Relaxed structures: Pbcn W2C(101) on P21/m MoTe2(001)

1 cell of W2C(101) on 2 of MoTe2(001), with [010] along [100]; the film is strained by +4.4% and −0.2% in the plane and −1.6% along its normal. The learned potential PET-MAD placed the film on the substrate, for up to three pairs of terminations. DFT then relaxed up to 6 Å on each side of the interface, with the rest of the substrate held and the rest of the film rigid, and the same atoms of each slab alone.

The interface (14 C, 8 Mo, 16 Te and 28 W atoms), relaxed in r2SCAN+rVV10:
66
Lattice="0 6.3308 0 -6.9945 0 0 0 0 38.4" pbc="T T F"
Te -6.115 5.041 7.153
Te -2.618 5.041 7.153
Te -4.369 1.897 7.723
Te -0.872 1.897 7.723
Mo -4.368 4.376 9.104
Mo -0.871 4.376 9.104
Mo -6.121 0.332 9.304
Mo -2.623 0.332 9.304
Te -6.119 2.803 10.653
Te -2.622 2.803 10.653
Te -4.372 5.999 11.253
Te -0.874 5.999 11.253
Te -0.858 3.441 14.245
Te -4.415 3.476 14.295
Te -6.139 0.277 14.756
Te -2.601 0.434 14.896
Mo -2.574 4.201 16.147
Mo -6.205 4.155 16.255
Mo -4.565 1.828 16.394
Mo -0.654 1.817 16.401
Te -4.419 5.7 17.538
Te -0.959 5.701 17.84
Te -2.543 2.573 18.148
Te -6.148 2.638 18.506
W -4.224 0.912 19.704
W -2.123 2.199 20.745
C -0.638 0.779 20.793
C -4.089 5.538 20.83
W -1.971 5.539 20.783
W -6.147 2.152 21.253
W -6.128 5.7 21.359
W -3.872 4.119 22.346
W -3.917 0.8 22.403
C -5.974 3.932 22.54
C -2.509 2.411 22.702
W -1.069 4.005 22.844
W -1.06 0.796 22.972
W -5.861 2.418 24.03
W -5.851 5.522 24.061
C -4.464 0.805 24.4
C -0.934 5.49 24.371
W -3.028 5.54 24.648
W -3.006 2.354 24.688
W -0.804 0.773 25.792
W -0.778 3.937 25.812
C -6.374 2.345 26.094
C -2.858 3.97 26.093
W -4.931 0.78 26.395
W -4.946 3.947 26.366
W -2.743 2.36 27.49
W -2.724 5.499 27.547
C -1.334 0.786 27.821
C -4.81 5.52 27.818
W -6.903 2.389 28.105
W -6.885 5.54 28.075
W -4.604 0.842 29.273
W -4.617 3.97 29.318
C -6.737 3.936 29.543
C -3.238 2.394 29.634
W -1.845 3.929 29.743
W -1.751 0.883 29.845
W -6.49 2.127 30.707
W -6.748 5.57 30.818
C -1.74 5.476 31.213
W -3.772 5.637 31.155
C -5.296 0.639 31.397

The strained slab of Pbcn W2C(101) alone (14 C and 28 W atoms), relaxed in r2SCAN+rVV10:
42
Lattice="0 6.3308 0 -6.9945 0 0 0 0 25.6" pbc="T T F"
W -4.225 1.202 7.033
C -0.584 0.805 7.71
W -2.019 2.266 7.867
C -4.164 5.646 7.852
W -2.052 5.691 8.037
W -6.216 2.238 8.485
W -6.185 5.759 8.467
W -3.947 4.104 9.349
W -3.975 0.91 9.515
C -6.026 4.026 9.717
C -2.514 2.484 9.796
W -1.125 4.123 9.962
W -1.097 0.86 10.096
W -5.886 2.482 11.187
W -5.886 5.585 11.212
C -4.489 0.889 11.544
C -0.971 5.576 11.505
W -3.051 2.473 11.799
W -3.062 5.598 11.789
W -0.84 0.853 12.928
W -0.814 4.017 12.949
C -6.41 2.425 13.231
C -2.894 4.05 13.23
W -4.967 0.86 13.531
W -4.981 4.027 13.503
W -2.779 2.44 14.627
W -2.76 5.579 14.684
C -1.37 0.866 14.957
C -4.846 5.599 14.955
W -6.939 2.469 15.241
W -6.921 5.62 15.212
W -4.64 0.922 16.41
W -4.653 4.05 16.454
C -6.773 4.016 16.68
C -3.274 2.474 16.77
W -1.881 4.009 16.88
W -1.787 0.963 16.982
W -6.526 2.207 17.843
W -6.784 5.65 17.955
C -1.776 5.555 18.35
W -3.808 5.717 18.292
C -5.332 0.719 18.534

The interface (14 C, 8 Mo, 16 Te and 28 W atoms), relaxed in r2SCAN+rVV10:
66
Lattice="0 6.3308 0 -6.9945 0 0 0 0 38.4" pbc="T T F"
Te -4.371 3.628 7.149
Te -0.874 3.628 7.149
Te -6.12 0.441 7.722
Te -2.623 0.441 7.722
Mo -6.119 4.297 9.098
Mo -2.622 4.297 9.098
Mo -4.374 2.01 9.301
Mo -0.877 2.01 9.301
Te -4.378 5.863 10.648
Te -0.881 5.863 10.648
Te -6.12 2.672 11.251
Te -2.623 2.672 11.251
Te -6.088 5.268 14.237
Te -2.651 5.222 14.302
Te -4.374 2.095 14.756
Te -0.833 1.941 14.897
Mo -0.795 4.502 16.146
Mo -4.457 4.549 16.255
Mo -2.795 0.547 16.396
Mo -5.884 0.554 16.401
Te -2.653 3.012 17.528
Te -6.19 3.004 17.847
Te -0.777 6.128 18.149
Te -4.379 6.068 18.505
W -2.452 1.473 19.698
W -0.348 0.188 20.741
C -5.856 1.608 20.791
C -2.314 3.179 20.823
W -0.196 3.178 20.778
W -4.372 0.236 21.248
W -4.352 3.019 21.355
W -2.095 4.597 22.34
W -2.14 1.589 22.398
C -4.197 4.787 22.535
C -0.734 6.307 22.697
W -6.287 4.714 22.84
W -6.278 1.591 22.968
W -4.085 6.301 24.025
W -4.074 3.197 24.056
C -2.687 1.584 24.395
C -6.152 3.229 24.367
W -1.251 3.179 24.643
W -1.229 0.034 24.683
W -6.02 1.616 25.787
W -5.995 4.782 25.808
C -4.596 0.043 26.089
C -1.08 4.749 26.088
W -3.153 1.608 26.39
W -3.168 4.772 26.361
W -0.965 0.028 27.485
W -0.946 3.22 27.543
C -6.55 1.603 27.816
C -3.032 3.2 27.813
W -5.125 0 28.1
W -5.107 3.179 28.07
W -2.826 1.547 29.268
W -2.839 4.749 29.313
C -4.959 4.783 29.539
C -1.46 6.325 29.629
W -0.068 4.79 29.738
W -6.968 1.505 29.84
W -4.712 0.261 30.702
W -4.97 3.149 30.813
W -1.994 3.082 31.15
C -6.957 3.244 31.208
C -3.519 1.75 31.392

The interface (14 C, 8 Mo, 16 Te and 28 W atoms), relaxed in r2SCAN+rVV10:
66
Lattice="0 6.3308 0 -6.9945 0 0 0 0 38.4" pbc="T T F"
Te -6.115 5.041 7.348
Te -2.618 5.041 7.348
Te -4.369 1.897 7.918
Te -0.872 1.897 7.918
Mo -4.368 4.376 9.299
Mo -0.871 4.376 9.299
Mo -6.121 0.332 9.498
Mo -2.623 0.332 9.498
Te -6.119 2.803 10.848
Te -2.622 2.803 10.848
Te -4.372 5.999 11.448
Te -0.874 5.999 11.448
Te -4.368 3.393 14.526
Te -0.845 3.373 14.492
Te -2.59 0.24 14.999
Te -6.096 0.305 15.168
Mo -2.572 4.08 16.414
Mo -6.145 4.074 16.469
Mo -1.006 1.743 16.642
Mo -4.156 1.771 16.646
Te -4.348 5.591 17.9
Te -0.914 5.634 18.006
Te -6.067 2.353 18.466
Te -2.477 2.735 18.69
W -4.319 1.857 20.513
C -2.95 0.328 20.584
C -6.397 5.101 20.716
W -4.426 5.18 20.662
W -1.404 5.278 20.984
W -1.551 1.778 21.222
W -6.345 0.47 22.066
W -6.285 3.574 22.162
C -1.377 3.63 22.325
C -4.828 1.985 22.463
W -3.44 3.615 22.645
W -3.42 0.37 22.748
W -1.219 2.001 23.829
W -1.196 5.089 23.884
C -6.799 0.406 24.107
C -3.28 5.101 24.158
W -5.382 5.138 24.435
W -5.352 1.94 24.456
W -3.168 0.38 25.565
W -3.143 3.545 25.586
C -1.744 1.953 25.867
C -5.223 3.578 25.866
W -0.316 3.555 26.139
W -0.301 0.388 26.168
W -5.099 1.978 27.284
W -5.074 5.131 27.311
C -0.18 5.109 27.545
C -3.69 0.404 27.616
W -2.265 1.98 27.885
W -2.262 5.141 27.854
W -0.029 0.337 28.999
W -0.023 3.635 29.094
C -5.623 1.98 29.27
C -2.107 3.572 29.343
W -4.162 3.554 29.584
W -4.117 0.463 29.681
W -1.854 1.786 30.518
W -2.045 5.278 30.612
W -6.067 5.141 31.011
C -4.044 5.112 31.022
W -6.265 1.894 31.14
C -0.566 0.275 31.295

The strained slab of Pbcn W2C(101) alone (14 C and 28 W atoms), relaxed in r2SCAN+rVV10:
42
Lattice="0 6.3308 0 -6.9945 0 0 0 0 24" pbc="T T F"
C -2.688 0.534 6.508
W -3.962 2.155 6.735
C -6.226 5.373 6.813
W -4.204 5.434 6.88
W -1.212 5.549 7.222
W -1.391 2.047 7.348
W -6.13 0.764 8.195
W -6.107 3.848 8.264
C -1.179 3.847 8.5
C -4.631 2.257 8.593
W -3.206 0.625 8.843
W -3.253 3.908 8.79
W -1.023 2.252 9.971
W -0.996 5.411 9.987
C -6.578 0.69 10.232
C -3.079 5.383 10.307
W -5.134 2.225 10.584
W -5.172 5.423 10.585
W -2.954 0.66 11.699
W -2.928 3.824 11.72
C -1.53 2.232 12.002
C -5.009 3.857 12.001
W -0.087 0.667 12.302
W -0.101 3.834 12.273
W -4.885 2.257 13.418
W -4.86 5.411 13.445
C -6.96 5.388 13.679
C -3.476 0.684 13.75
W -2.051 2.259 14.019
W -2.048 5.42 13.989
W -6.809 0.616 15.134
W -6.803 3.914 15.229
C -5.409 2.26 15.405
C -1.892 3.852 15.478
W -3.948 3.833 15.718
W -3.903 0.742 15.816
W -1.639 2.065 16.652
W -1.831 5.557 16.746
W -5.853 5.42 17.146
C -3.83 5.391 17.157
W -6.051 2.173 17.275
C -0.352 0.554 17.429
